Relaxed point defects in Ba2Ag3In2 (Cmcm)

Each is one defect in a periodic cell, named by the atoms that it adds and removes. Nearby atoms may have rearranged, and its site needn't be the most stable one. Unless it was free, the lattice is the bulk crystal's, which may come from another functional.

One Ag vacancy (Ag23Ba16In16), relaxed in r2SCAN:
55
Lattice="4.7327 0 -8.1171 0 0 -16.2343 0 21.0418 -16.2343" pbc="T T T"
In 2.368 16.969 -32.936
Ag 2.374 19.815 -31.908
Ag 2.371 15.308 -30.422
Ag 2.369 19.803 -29.008
In 2.365 16.949 -27.912
Ba 2.418 9.188 -26.398
Ba 0.001 19.751 -26.403
Ba 2.405 13.645 -26.331
Ag 0.001 16.259 -26.35
Ag 0.001 11.762 -24.942
In 2.367 16.969 -24.819
In 0.001 14.591 -23.855
Ag 2.361 19.815 -23.791
Ba 2.46 7.449 -22.43
Ba 2.331 11.876 -22.296
Ag 2.363 15.308 -22.305
Ba 0.001 17.89 -22.327
In 2.353 4.112 -20.856
Ag 0.001 9.251 -20.941
Ag 2.365 19.803 -20.891
In 0.001 14.608 -20.741
In 0.001 6.429 -19.943
Ag 2.377 1.257 -19.778
In 2.37 16.949 -19.795
Ag 0.001 11.695 -19.692
Ba 0.001 3.121 -18.343
Ag 2.367 5.732 -18.346
Ba 2.317 9.188 -18.281
Ba 0.001 19.734 -18.287
Ba 2.33 13.645 -18.214
Ag 0.001 16.254 -18.23
Ag 2.37 1.244 -16.867
In 0.001 6.411 -16.815
Ag 0.001 11.607 -16.797
In 2.364 4.097 -15.834
In 0.001 14.581 -15.706
Ba 0.001 1.319 -14.262
Ag 0.001 4.795 -14.283
Ba 2.275 7.449 -14.313
Ba 2.403 11.876 -14.179
Ba 0.001 17.898 -14.201
In 2.381 4.112 -12.739
Ag 0.001 9.268 -12.575
In 0.001 14.614 -12.606
In 0.001 6.425 -11.768
Ag 2.358 1.257 -11.66
Ag 0.001 11.806 -11.612
Ba 0.001 3.163 -10.218
Ag 2.368 5.732 -10.229
Ag 2.364 1.244 -8.75
In 0.001 6.455 -8.651
In 2.37 4.097 -7.716
Ag 0.001 9.272 -7.599
Ag 0.001 4.831 -6.184
Ba 0.001 1.322 -6.144

One Ba vacancy (Ag24Ba15In16), relaxed in r2SCAN:
55
Lattice="4.7327 0 -8.1171 0 0 -16.2343 0 21.0418 -16.2343" pbc="T T T"
In 2.21 17.002 -32.875
Ag 2.272 19.701 -31.855
Ag 2.338 15.388 -30.439
Ag 2.272 19.701 -29.023
In 2.21 17.002 -28.004
Ba 2.366 9.239 -26.381
Ba 2.366 13.735 -26.381
Ba 0 19.686 -26.365
Ag 0 16.283 -26.214
Ag 0 11.796 -24.912
In 2.523 17.002 -24.758
In 0 14.608 -23.834
Ag 2.461 19.701 -23.738
Ba 2.369 7.359 -22.322
Ba 2.406 11.89 -22.322
Ag 2.395 15.388 -22.322
Ba 0 17.894 -22.322
Ag 0 9.301 -20.876
Ag 2.461 19.701 -20.906
In 2.365 4.044 -20.775
In 0 14.608 -20.81
In 2.523 17.002 -19.887
In 0 6.431 -19.811
Ag 2.376 1.16 -19.72
Ag 0 11.796 -19.732
Ag 0 16.283 -18.431
Ba 0 3.121 -18.258
Ag 2.366 5.729 -18.264
Ba 2.366 9.239 -18.264
Ba 2.366 13.735 -18.264
Ba 0 19.686 -18.279
Ag 2.357 1.16 -16.807
Ag 0 11.793 -16.835
In 0 6.431 -16.718
In 2.368 4.044 -15.752
In 0 14.801 -15.772
Ag 0 9.314 -15.647
Ba 0 1.191 -14.205
Ag 0 4.732 -14.205
Ba 2.364 7.359 -14.205
Ba 2.327 11.89 -14.205
Ag 0 9.314 -12.763
In 2.368 4.044 -12.658
In 0 14.801 -12.638
In 0 6.431 -11.692
Ag 2.357 1.16 -11.603
Ag 0 11.793 -11.575
Ba 0 3.121 -10.152
Ag 2.366 5.729 -10.146
Ag 2.376 1.16 -8.69
In 0 6.431 -8.599
In 2.365 4.044 -7.635
Ag 0 9.301 -7.534
Ba 0 1.278 -6.088
Ag 0 4.754 -6.088
